Relaxed structures from a DFT study of the aqueous cleavage of the Si-N bond of Si(NHSiH3)2F-NHSiH3 (a cluster model of silicon nitride) by water (helped by F⁻); 3 further explicit waters

They can include metastable forms and fragments. Learned potentials proposed many of the starting structures.

The reactants' complex (2 F, 20 H, 3 N, 4 O and 4 Si atoms, charge -1, singlet), relaxed in B3LYP-D4 in a continuum of water:
33
pbc="F F F"
F -0.924 -0.989 -2.332
Si 0.108 -0.77 -1.074
N -0.353 -1.797 0.196
Si -0.075 -3.496 0.354
N 1.631 -1.164 -1.738
Si 3.148 -1.307 -0.911
N 0.021 0.864 -0.595
Si 0.942 2.166 -1.279
O 0.749 1.219 2.352
F -2.489 1.488 0.622
O -3.579 0.265 -1.433
O -1.744 -0.301 2.42
O -1.164 3.236 2.032
H -0.845 -1.349 0.984
H 1.215 -3.809 1.027
H -0.04 -4.12 -0.991
H -1.167 -4.098 1.159
H 1.654 -1.305 -2.75
H 4.182 -0.447 -1.539
H 3.656 -2.704 -0.917
H 2.924 -0.88 0.49
H -0.877 1.147 -0.161
H 0.452 3.431 -0.68
H 2.384 2.002 -0.969
H 0.814 2.26 -2.758
H 0.158 2.008 2.329
H 0.744 0.926 1.42
H -3.171 0.732 -0.657
H -2.835 -0.168 -1.879
H -2.109 0.34 1.757
H -0.876 0.093 2.638
H -0.824 3.905 1.419
H -1.712 2.625 1.465

The products' complex (2 F, 20 H, 3 N, 4 O and 4 Si atoms, charge -1, singlet), relaxed in B3LYP-D4 in a continuum of water:
33
pbc="F F F"
F -0.297 -1.341 -2.822
Si -0.247 -0.399 -1.492
N -0.212 1.231 -2.006
Si 1.102 2.24 -2.52
N 1.139 -0.901 -0.633
Si 2.763 -1.21 -1.157
N -1.102 1.488 1.61
Si -0.034 2.809 1.255
O -3.525 -1.15 2.663
F -1.746 -2.388 1.146
O -1.618 -0.62 -0.658
O 0.084 -3.929 0.007
O 0.24 -0.935 2.32
H -1.137 1.613 -2.221
H 0.853 3.642 -2.109
H 2.348 1.742 -1.895
H 1.29 2.229 -3.996
H 1.015 -0.845 0.389
H 2.814 -1.03 -2.628
H 3.729 -0.288 -0.51
H 3.177 -2.599 -0.827
H -1.832 1.676 2.298
H -0.583 3.826 0.319
H 1.223 2.283 0.671
H 0.265 3.476 2.546
H -3.047 -0.386 3.018
H -2.858 -1.62 2.102
H -1.516 0.985 0.821
H -1.692 -1.358 0.029
H -0.637 -3.427 0.461
H 0.657 -3.222 -0.334
H -0.168 -0.045 2.181
H -0.447 -1.547 1.974

An intermediate (2 F, 20 H, 3 N, 4 O and 4 Si atoms, charge -1, singlet), relaxed in B3LYP-D4 in a continuum of water:
33
pbc="F F F"
F -0.133 1.822 0.263
Si 0.027 0.228 -0.459
N 1.383 0.797 -1.379
Si 2.138 2.339 -1.269
N 0.274 -0.444 1.145
Si -0.133 0.373 2.619
N -1.616 0.359 -1.068
Si -2.497 1.847 -1.191
O -3.111 -1.269 0.812
F 0.18 -1.383 -1.179
O 3.157 -0.735 1.189
O 2.728 -2.54 -0.951
O -1.449 -3.372 -0.07
H 1.832 0.124 -1.997
H 3.311 2.321 -2.186
H 1.266 3.469 -1.689
H 2.645 2.665 0.091
H 0.192 -1.459 1.199
H -0.056 -0.639 3.708
H -1.5 0.953 2.649
H 0.829 1.455 2.941
H -1.854 -0.328 -1.783
H -1.763 2.944 -1.875
H -2.936 2.346 0.135
H -3.717 1.562 -1.995
H -2.626 -0.647 0.215
H -4.007 -1.313 0.445
H 2.182 -0.568 1.216
H 3.352 -1.184 2.026
H 3.005 -1.969 -0.202
H 1.82 -2.232 -1.131
H -0.814 -2.786 -0.524
H -2.107 -2.739 0.292

An intermediate (2 F, 20 H, 3 N, 4 O and 4 Si atoms, charge -1, singlet), relaxed in B3LYP-D4 in a continuum of water:
33
pbc="F F F"
F -0.068 -1.545 -0.912
Si 0.297 0.067 -0.289
N 1.969 -0.436 -0.095
Si 2.669 -1.856 -0.794
N -0.257 0.742 -1.792
Si -0.913 -0.121 -3.129
N -0.837 -0.237 1.02
Si -1.311 -1.824 1.531
O -1.748 3.289 0.364
F 1.3 2.032 2.681
O -3.305 0.922 0.091
O 2.151 -0.654 2.872
O 0.637 1.736 0.406
H 2.637 0.311 0.094
H 2.455 -1.995 -2.259
H 4.139 -1.765 -0.573
H 2.196 -3.104 -0.146
H -0.296 1.756 -1.864
H -1.273 0.888 -4.164
H -2.153 -0.88 -2.811
H 0.038 -1.076 -3.756
H -0.834 0.449 1.775
H -2.31 -2.434 0.618
H -0.187 -2.783 1.686
H -1.955 -1.671 2.864
H -0.895 2.806 0.398
H -2.402 2.572 0.222
H -3.48 0.661 -0.825
H -2.468 0.453 0.332
H 2.066 -0.748 1.899
H 1.886 0.275 3.015
H 1.013 1.905 1.68
H 1.239 2.266 -0.138

An intermediate (2 F, 20 H, 3 N, 4 O and 4 Si atoms, charge -1, singlet), relaxed in B3LYP-D4 in a continuum of water:
33
pbc="F F F"
F 0.685 2.436 -0.393
Si 0.3 0.77 -0.239
N 1.631 0.533 0.859
Si 2.892 1.693 1.136
N 0.424 0.563 -1.951
Si 0.855 1.787 -3.092
N -0.179 -1.274 -0.081
Si 1.011 -2.576 -0.361
O -3.253 0.065 -1.31
F -1.877 -0.773 2.118
O -1.201 1.096 0.412
O -3.678 -1.914 0.643
O 0.147 0.159 3.541
H 1.885 -0.413 1.136
H 2.411 2.893 1.865
H 3.907 1.015 1.985
H 3.57 2.151 -0.104
H 0.217 -0.341 -2.369
H -0.104 2.922 -3.145
H 2.207 2.358 -2.861
H 0.859 1.139 -4.431
H -0.622 -1.364 0.853
H 2.041 -2.46 0.695
H 1.599 -2.373 -1.701
H 0.341 -3.893 -0.28
H -2.557 0.554 -0.826
H -3.484 -0.661 -0.687
H -0.971 -1.386 -0.726
H -1.538 0.443 1.081
H -3.027 -1.498 1.275
H -4.539 -1.844 1.081
H -0.655 -0.22 3.101
H 0.704 0.412 2.78
